Relaxed structures from a DFT study of a free-standing (011) film of 4 cation layers cut from monoclinic (P21/c) ZrO2; bare

They can include metastable forms, forms that only their symmetry keeps from distorting, and reference structures, such as a clean host or a free molecule. Many lattices were held, and may come from another functional. Learned potentials proposed many of the starting structures, and made any amorphous part.

A film (16 O and 8 Zr atoms), relaxed in r2SCAN+rVV10:
24
Lattice="5.1297 0 0 0.84 7.3948 0 0 0 20.1" pbc="T T F"
O 3.447 0.128 7.014
O 0.827 2.83 7.182
O 1.631 6.368 7.3
Zr 1.787 0.907 7.649
Zr 2.14 4.369 7.606
O 4.075 4.833 8.002
O 2.985 2.531 8.322
Zr 5.062 6.57 8.601
O 0.176 1.049 9.112
Zr 4.75 3.074 9.091
O 1.171 4.641 9.292
O 3.312 7.368 9.415
O 3.583 3.806 10.686
O 5.724 6.534 10.808
Zr 1.305 0.706 11.009
O 0.749 2.73 10.988
Zr 1.833 4.605 11.499
O 3.07 1.249 11.778
O 2.82 6.342 12.098
Zr 4.268 2.872 12.452
Zr 4.755 6.805 12.495
O 5.264 4.806 12.8
O 5.229 0.949 12.919
O 2.608 3.652 13.086
